Relaxed surfaces of SrSnSe2 (Fd-3m)

Miller indices refer to the conventional cell with roughly a = 12.2 Å. A slab's termination, or an adsorbate's site, needn't be the most stable one. Unless it was free, the lattice is the bulk crystal's, which may come from another functional.

A (100) slab (16 Se, 8 Sn and 8 Sr atoms), relaxed in r2SCAN+rVV10:
32
Lattice="8.6961 0 0 0 8.6961 0 0 0 24.668" pbc="T T F"
Sr 6.522 2.167 7.712
Sr 6.522 6.529 7.712
Se 0.041 0 7.756
Se 4.307 0 7.756
Se 4.379 4.348 7.823
Se 8.666 4.348 7.823
Sn 2.174 2.074 7.883
Sn 2.174 6.622 7.883
Sn 4.486 4.348 10.585
Sn 8.558 4.348 10.585
Se 2.174 2.125 10.651
Se 6.522 2.241 10.704
Se 6.522 6.455 10.704
Se 2.174 6.571 10.651
Sr 4.392 0 10.813
Sr 8.652 0 10.813
Sr 2.174 2.218 13.855
Sr 2.174 6.478 13.855
Se 0.049 0 14.017
Se 4.299 0 14.017
Se 4.415 4.348 13.964
Se 8.629 4.348 13.964
Sn 6.522 2.312 14.083
Sn 6.522 6.384 14.083
Sn 0.1 0 16.785
Sn 4.248 0 16.785
Se 6.522 2.205 16.845
Se 6.522 6.492 16.845
Se 2.174 2.133 16.912
Se 2.174 6.563 16.912
Sr 0.007 4.348 16.956
Sr 4.341 4.348 16.956

A (210) slab (32 Se, 16 Sn and 16 Sr atoms), relaxed in r2SCAN+rVV10:
64
Lattice="12.2982 0 0 -6.1491 13.7498 0 0 0 25.0844" pbc="T T F"
Se 2.969 9.664 7.717
Sr -0.04 9.835 7.743
Se -0.018 2.703 7.825
Se 5.956 2.67 7.824
Se -3.087 9.771 7.845
Sr 2.987 2.663 7.878
Sn 9.553 2.856 7.983
Sn 6.256 9.73 8.022
Sn 5.91 5.164 8.995
Se 3.119 5.407 9.04
Sr 3.066 12.384 9.016
Se 9.361 5.33 9.105
Sr 0.084 5.416 9.141
Sn -3.077 12.132 9.223
Se 6.143 12.219 9.152
Se -0.037 12.382 9.235
Sn 2.946 8.421 10.134
Se 0.06 8.276 10.232
Sn 5.98 1.471 10.293
Se 9.335 1.443 10.372
Sr -3.024 8.181 10.425
Se 6.207 8.348 10.368
Sr 0.08 1.304 10.563
Se 3.14 1.454 10.594
Se 6.099 4.235 11.654
Se 2.971 11.01 11.673
Sn 0.141 11.066 11.716
Sn 9.383 4.166 11.767
Se -3.126 11.027 11.771
Se -0.04 4.184 11.862
Sr 3.039 4.195 11.899
Sr 6.061 10.942 11.945
Sr 6.061 6.933 13.139
Se -0.04 13.691 13.223
Sr 3.039 13.68 13.186
Se 9.172 6.847 13.313
Sn -2.915 13.709 13.318
Sn 0.141 6.808 13.368
Se 2.971 6.865 13.411
Se 6.099 13.64 13.43
Se 9.289 2.671 14.49
Sr 6.229 2.82 14.521
Se 3.186 2.682 14.712
Se 6.207 9.527 14.717
Sr -3.024 9.694 14.66
Sn -0.169 2.654 14.791
Se 0.06 9.599 14.853
Sn 2.946 9.454 14.95
Se -0.037 5.493 15.85
Se 6.143 5.656 15.932
Sn 9.221 5.743 15.861
Sr 0.084 12.458 15.944
Se -2.937 12.545 15.979
Se 3.119 12.468 16.045
Sr 3.066 5.491 16.068
Sn 5.91 12.711 16.089
Sn 3.404 1.268 17.101
Sn 6.256 8.145 17.062
Sr 9.136 1.462 17.206
Se -3.087 8.104 17.239
Se 6.131 1.422 17.259
Se -0.193 1.455 17.26
Sr -0.04 8.04 17.342
Se 2.969 8.211 17.368
